Relaxed crystal structures

Ag3HgVO4 (P1), relaxed in r2SCAN:
{"group": "P1", "cell": {"a": 5.837, "b": 5.872, "c": 6.037, "alpha": 99.4, "beta": 98.55, "gamma": 133.34}, "sites": [["Hg", "1a", 0.277, 0.371, 0.232], ["Ag", "1a", 0.1266, 0.0369, 0.7745], ["Ag", "1a", 0.4797, 0.7198, 0.923], ["Ag", "1a", 0.8057, 0.5588, 0.1035], ["V", "1a", 0.6608, 0.1668, 0.5254], ["O", "1a", 0.6027, 0.8599, 0.596], ["O", "1a", 0.2857, 0.0474, 0.446], ["O", "1a", -0.0431, 0.5377, 0.7705], ["O", "1a", 0.7913, 0.2153, 0.2835]]}

CsAgHg3O4 (P-42m), relaxed in r2SCAN:
{"group": "P-42m", "cell": {"a": 7.445, "c": 7.195}, "sites": [["Ag", "2g", 0, 0, 0.2501], ["Hg", "2h", 0.5, 0.5, 0.2766], ["Hg", "4n", 0.2473, 0.2473, -0.015], ["Cs", "2f", 0.5, 0, 0.5], ["O", "4n", 0.1957, 0.1957, 0.2476], ["O", "4n", 0.3108, 0.3108, 0.7207]]}

CsAgHg3O4 (P-421m), relaxed in r2SCAN:
{"group": "P-42_1m", "cell": {"a": 7.201, "c": 7.452}, "sites": [["Cs", "2b", 0, 0, 0.5], ["Ag", "2c", 0, 0.5, 0.2611], ["Hg", "2c", 0, 0.5, 0.684], ["Hg", "4e", 0.2113, 0.7113, -0.0206], ["O", "4e", 0.2063, 0.7063, 0.2438], ["O", "4e", 0.1979, 0.6979, 0.7092]]}
